Relaxed structures: P63/mmc Ta2AlC(0001) on F-43m InSb(111)A

9 cells of Ta2AlC(0001) on 4 of InSb(111)A, with [2-1-10] along [10-1]; the film is strained by +0.3% and +0.3% in the plane and +0.2% along its normal. The learned potential PET-MAD placed the film on the substrate, for up to three pairs of terminations. DFT then relaxed up to 6 Å on each side of the interface, with the rest of the substrate held and the rest of the film rigid, and the same atoms of each slab alone.

The interface (18 Al, 18 C, 24 In, 24 Sb and 36 Ta atoms), relaxed in r2SCAN+rVV10:
120
Lattice="9.2313 0 0 -4.6157 7.9946 0 0 0 50.4" pbc="T T F"
In 9.188 0.015 7.331
Sb -2.288 3.994 9.864
Sb 2.289 3.996 9.869
Sb 0.003 7.962 9.866
Sb 4.62 7.984 10.269
In 2.422 1.385 10.927
In 6.815 1.385 10.926
In 4.617 5.19 10.924
In -0.002 5.319 10.912
Sb 2.308 1.332 13.779
Sb 6.923 1.332 13.779
Sb 0 5.33 13.779
Sb 4.616 5.33 13.779
In 0 2.665 14.722
In 4.616 2.665 14.722
In -2.308 6.662 14.722
In 2.308 6.662 14.722
Sb 0 2.665 17.548
Sb 4.616 2.665 17.548
Sb -2.308 6.662 17.548
Sb 2.308 6.662 17.548
In 0 0 18.49
In 4.616 0 18.49
In -2.308 3.997 18.49
In 2.308 3.997 18.49
Sb 0 0 21.317
Sb 4.616 0 21.317
Sb -2.308 3.997 21.317
Sb 2.308 3.997 21.317
In 2.308 1.332 22.259
In 6.923 1.332 22.259
In 0 5.33 22.259
In 4.616 5.33 22.259
Sb 6.901 1.406 25.074
Sb -0.068 5.323 25.073
Sb 4.688 5.294 25.063
Sb 2.278 1.356 25.164
In 2.318 6.665 25.66
In -0.042 2.697 26.173
In 4.604 2.677 26.173
In -2.318 6.676 26.172
In -0.517 2.974 28.939
In 5.047 2.992 28.95
In -2.365 6.142 28.95
Sb 6.863 0.537 29.073
Sb 0.669 5.796 29.073
Sb 3.842 5.788 29.076
Sb 2.263 1.369 29.169
Ta 6.901 2.254 31.365
Ta -0.799 4.906 31.365
Ta 2.276 4.887 31.406
Ta 5.357 4.913 31.362
Ta 0.729 7.585 31.41
Ta 3.84 7.595 31.406
Ta 0.777 2.228 31.475
Ta 3.773 2.231 31.473
Ta -2.343 7.626 31.473
C 5.359 1.376 32.635
C 8.415 1.372 32.639
C 0.722 4.036 32.639
C 3.825 4.036 32.638
C 6.884 4.032 32.609
C -0.81 6.681 32.635
C 2.274 6.693 32.58
C 5.351 6.678 32.638
C 2.27 1.366 32.73
Ta 0.71 0.468 33.917
Ta 3.825 0.468 33.912
Ta 6.883 0.48 33.885
Ta -0.822 3.151 33.884
Ta 2.268 3.166 33.917
Ta 5.356 3.155 33.884
Ta -2.352 5.793 33.884
Ta 0.728 5.809 33.885
Ta 3.799 5.813 33.882
Al 0.735 2.252 36.122
Al 3.812 2.252 36.122
Al 6.889 2.252 36.122
Al -0.804 4.917 36.122
Al 2.274 4.917 36.122
Al 5.351 4.917 36.122
Al -2.342 7.582 36.122
Al 0.735 7.582 36.122
Al 3.812 7.582 36.122
Ta 0.735 0.475 38.351
Ta 3.812 0.475 38.351
Ta 6.889 0.475 38.351
Ta -0.803 3.14 38.351
Ta 2.274 3.14 38.351
Ta 5.351 3.14 38.351
Ta -2.342 5.805 38.351
Ta 0.735 5.805 38.351
Ta 3.812 5.805 38.351
C 2.274 1.364 39.615
C 5.351 1.364 39.615
C 8.428 1.364 39.615
C 0.736 4.029 39.615
C 3.813 4.029 39.615
C 6.89 4.029 39.615
C -0.803 6.694 39.615
C 2.274 6.694 39.615
C 5.351 6.694 39.615
Ta 0.734 2.253 40.863
Ta 3.811 2.253 40.863
Ta 6.888 2.253 40.863
Ta -0.805 4.918 40.863
Ta 2.272 4.918 40.863
Ta 5.349 4.918 40.863
Ta -2.344 7.583 40.863
Ta 0.734 7.583 40.863
Ta 3.811 7.583 40.863
Al 0.736 0.47 43.084
Al 3.813 0.47 43.084
Al 6.89 0.47 43.084
Al -0.803 3.135 43.084
Al 2.274 3.135 43.084
Al 5.351 3.135 43.084
Al -2.342 5.8 43.084
Al 0.736 5.8 43.084
Al 3.813 5.8 43.084

The slab of F-43m InSb(111)A alone (24 In and 24 Sb atoms), relaxed in r2SCAN+rVV10:
48
Lattice="9.2313 0 0 -4.6157 7.9946 0 0 0 35.84" pbc="T T F"
In 9.188 0.015 7.128
Sb -2.288 3.994 9.661
Sb 2.289 3.996 9.667
Sb 0.003 7.962 9.663
Sb 4.62 7.984 10.066
In 2.422 1.385 10.724
In 6.815 1.385 10.723
In 4.617 5.19 10.722
In -0.002 5.319 10.71
Sb 2.308 1.332 13.577
Sb 6.923 1.332 13.577
Sb 0 5.33 13.577
Sb 4.616 5.33 13.577
In 0 2.665 14.519
In 4.616 2.665 14.519
In -2.308 6.662 14.519
In 2.308 6.662 14.519
Sb 0 2.665 17.345
Sb 4.616 2.665 17.345
Sb -2.308 6.662 17.345
Sb 2.308 6.662 17.345
In 0 0 18.287
In 4.616 0 18.287
In -2.308 3.997 18.287
In 2.308 3.997 18.287
Sb 0 0 21.114
Sb 4.616 0 21.114
Sb -2.308 3.997 21.114
Sb 2.308 3.997 21.114
In 2.308 1.332 22.056
In 6.923 1.332 22.056
In 0 5.33 22.056
In 4.616 5.33 22.056
Sb 2.296 1.343 24.869
Sb 6.926 1.336 24.871
Sb -0.013 5.342 24.903
Sb 4.606 5.345 24.869
In 4.613 2.674 25.801
In -0.006 2.663 25.87
In -2.335 6.685 25.874
In 2.31 6.676 25.869
Sb 0.008 2.311 28.722
Sb 4.629 2.666 28.67
In -2.121 4.145 28.73
In 2.133 4.105 28.728
Sb 2.623 6.842 28.721
Sb -2.698 6.896 28.722
In -0.028 7.774 28.728

The strained slab of P63/mmc Ta2AlC(0001) alone (18 Al, 18 C and 36 Ta atoms), relaxed in r2SCAN+rVV10:
72
Lattice="9.2313 0 0 -4.6157 7.9946 0 0 0 25.6" pbc="T T F"
Ta 0.739 2.247 6.985
Ta 3.817 2.247 6.985
Ta 6.894 2.247 6.985
Ta -0.799 4.911 6.985
Ta 2.278 4.911 6.986
Ta 5.355 4.912 6.986
Ta -2.338 7.576 6.985
Ta 0.739 7.576 6.985
Ta 3.817 7.576 6.985
C 2.262 1.368 8.189
C 5.339 1.368 8.189
C 8.416 1.368 8.189
C 0.723 4.032 8.189
C 3.8 4.032 8.189
C 6.878 4.032 8.189
C -0.815 6.697 8.189
C 2.262 6.697 8.189
C 5.339 6.697 8.189
Ta 0.711 0.486 9.455
Ta 3.788 0.486 9.455
Ta 6.865 0.486 9.455
Ta -0.827 3.151 9.455
Ta 2.25 3.151 9.455
Ta 5.327 3.151 9.455
Ta -2.366 5.816 9.455
Ta 0.711 5.816 9.455
Ta 3.788 5.816 9.455
Al 0.724 2.255 11.688
Al 3.801 2.255 11.688
Al 6.878 2.255 11.688
Al -0.815 4.92 11.688
Al 2.262 4.92 11.688
Al 5.339 4.92 11.688
Al -2.353 7.585 11.688
Al 0.724 7.585 11.688
Al 3.801 7.585 11.688
Ta 0.724 0.479 13.917
Ta 3.801 0.479 13.917
Ta 6.878 0.479 13.917
Ta -0.815 3.144 13.917
Ta 2.262 3.144 13.917
Ta 5.339 3.144 13.917
Ta -2.353 5.808 13.917
Ta 0.724 5.808 13.917
Ta 3.801 5.808 13.917
C 2.263 1.367 15.181
C 5.34 1.367 15.181
C 8.417 1.367 15.181
C 0.724 4.032 15.181
C 3.801 4.032 15.181
C 6.878 4.032 15.181
C -0.814 6.697 15.181
C 2.263 6.697 15.181
C 5.34 6.697 15.181
Ta 0.722 2.256 16.429
Ta 3.799 2.256 16.429
Ta 6.876 2.256 16.429
Ta -0.817 4.921 16.429
Ta 2.261 4.921 16.429
Ta 5.338 4.921 16.429
Ta -2.355 7.586 16.429
Ta 0.722 7.586 16.429
Ta 3.799 7.586 16.429
Al 0.724 0.473 18.65
Al 3.801 0.473 18.65
Al 6.878 0.473 18.65
Al -0.814 3.138 18.65
Al 2.263 3.138 18.65
Al 5.34 3.138 18.65
Al -2.353 5.803 18.65
Al 0.724 5.803 18.65
Al 3.801 5.803 18.65

The interface (18 Al, 18 C, 24 In, 24 Sb and 36 Ta atoms), relaxed in r2SCAN+rVV10:
120
Lattice="9.2313 0 0 -4.6157 7.9946 0 0 0 48" pbc="T T F"
Sb 4.703 0.044 6.678
Sb 9.156 0.042 6.681
Sb 6.927 3.902 6.679
In 2.316 0.722 7.969
In 6.93 1.331 7.975
In -0.515 5.628 7.965
In 5.147 5.63 7.971
Sb 2.31 1.347 10.725
Sb 0.013 5.321 10.726
Sb 4.603 5.32 10.726
Sb 6.924 1.331 10.789
In 0 2.665 11.683
In 4.616 2.665 11.683
In -2.308 6.662 11.683
In 2.308 6.662 11.683
Sb 0 2.665 14.51
Sb 4.616 2.665 14.51
Sb -2.308 6.662 14.51
Sb 2.308 6.662 14.51
In 0 0 15.452
In 4.616 0 15.452
In -2.308 3.997 15.452
In 2.308 3.997 15.452
Sb 0 0 18.279
Sb 4.616 0 18.279
Sb -2.308 3.997 18.279
Sb 2.308 3.997 18.279
In 2.308 1.332 19.221
In 6.923 1.332 19.221
In 0 5.33 19.221
In 4.616 5.33 19.221
Sb 2.308 1.332 22.047
Sb 6.923 1.332 22.047
Sb 0 5.33 22.047
Sb 4.616 5.33 22.047
In -0.008 2.65 22.94
In -2.318 6.675 22.927
In 4.622 2.669 23.076
In 2.313 6.664 23.054
In 2.357 5.017 25.335
Sb 0.175 3.101 25.699
Sb -2.33 6.91 25.783
Sb 4.593 3.378 25.869
In 0.576 0.651 27.169
In 3.813 0.955 27.197
In -2.071 4.323 27.161
Sb 6.915 0.991 27.404
Sb 0.842 5.955 27.555
Ta 2.311 0.095 29.697
Ta 5.404 0.074 29.7
Ta 8.474 0.091 29.712
Ta 0.796 2.752 29.656
Ta 3.856 2.762 29.685
Ta 6.938 2.76 29.71
Ta -0.774 5.417 29.738
Ta 5.394 5.429 29.745
Ta 2.37 5.404 29.755
C 0.799 0.991 30.921
C 3.867 0.989 30.927
C 6.947 0.97 30.946
C -0.729 3.632 30.924
C 2.323 3.612 30.926
C 5.404 3.637 30.935
C -2.298 6.312 30.954
C 0.81 6.292 30.955
C 3.89 6.318 30.981
Ta -0.73 1.866 32.186
Ta 2.339 1.857 32.184
Ta 5.417 1.857 32.187
Ta -2.273 4.519 32.199
Ta 0.8 4.515 32.2
Ta 3.876 4.515 32.195
Ta -3.812 7.199 32.199
Ta -0.736 7.188 32.196
Ta 2.343 7.188 32.212
Al 2.331 0.087 34.422
Al 5.408 0.087 34.422
Al 8.485 0.087 34.422
Al 0.793 2.752 34.422
Al 3.87 2.752 34.422
Al 6.947 2.752 34.422
Al -0.746 5.417 34.422
Al 2.331 5.417 34.422
Al 5.408 5.417 34.422
Ta -0.746 1.864 36.651
Ta 2.331 1.864 36.651
Ta 5.408 1.864 36.651
Ta -2.284 4.529 36.651
Ta 0.793 4.529 36.651
Ta 3.87 4.529 36.651
Ta -3.823 7.194 36.651
Ta -0.746 7.194 36.651
Ta 2.331 7.194 36.651
C 0.793 0.976 37.915
C 3.87 0.976 37.915
C 6.947 0.976 37.915
C -0.746 3.641 37.915
C 2.332 3.641 37.915
C 5.409 3.641 37.915
C -2.284 6.306 37.915
C 0.793 6.306 37.915
C 3.87 6.306 37.915
Ta 2.33 0.087 39.163
Ta 5.407 0.087 39.163
Ta 8.484 0.087 39.163
Ta 0.791 2.752 39.163
Ta 3.868 2.752 39.163
Ta 6.945 2.752 39.163
Ta -0.747 5.416 39.163
Ta 2.33 5.416 39.163
Ta 5.407 5.416 39.163
Al -0.741 1.862 41.384
Al 2.336 1.862 41.384
Al 5.413 1.862 41.384
Al -2.28 4.527 41.384
Al 0.798 4.527 41.384
Al 3.875 4.527 41.384
Al -3.818 7.191 41.384
Al -0.741 7.191 41.384
Al 2.336 7.191 41.384

The slab of F-43m InSb(111)A alone (24 In and 24 Sb atoms), relaxed in r2SCAN+rVV10:
48
Lattice="9.2313 0 0 -4.6157 7.9946 0 0 0 35.84" pbc="T T F"
Sb 4.703 0.044 6.863
Sb 9.156 0.042 6.866
Sb 6.927 3.902 6.864
In -0.515 5.628 8.149
In 2.316 0.722 8.154
In 6.93 1.331 8.16
In 5.147 5.63 8.156
Sb 2.31 1.347 10.91
Sb 0.013 5.321 10.911
Sb 4.603 5.32 10.911
Sb 6.924 1.331 10.974
In 0 2.665 11.868
In 4.616 2.665 11.868
In -2.308 6.662 11.868
In 2.308 6.662 11.868
Sb 0 2.665 14.695
Sb 4.616 2.665 14.695
Sb -2.308 6.662 14.695
Sb 2.308 6.662 14.695
In 0 0 15.637
In 4.616 0 15.637
In -2.308 3.997 15.637
In 2.308 3.997 15.637
Sb 0 0 18.463
Sb 4.616 0 18.463
Sb -2.308 3.997 18.463
Sb 2.308 3.997 18.463
In 2.308 1.332 19.406
In 6.923 1.332 19.406
In 0 5.33 19.406
In 4.616 5.33 19.406
Sb 2.308 1.332 22.232
Sb 6.923 1.332 22.232
Sb 0 5.33 22.232
Sb 4.616 5.33 22.232
In -0.001 2.652 23.089
In -2.322 6.671 23.073
In 2.319 6.669 23.088
In 4.614 2.667 23.476
Sb -0.01 2.725 25.884
Sb -2.226 6.629 25.86
Sb 2.269 6.663 25.884
In 0.033 0 26.088
Sb 4.601 2.686 26.576
In -2.08 4.138 27.246
In 2.051 4.162 27.235
In 0.007 7.746 27.242
Sb -0.008 5.349 29.044
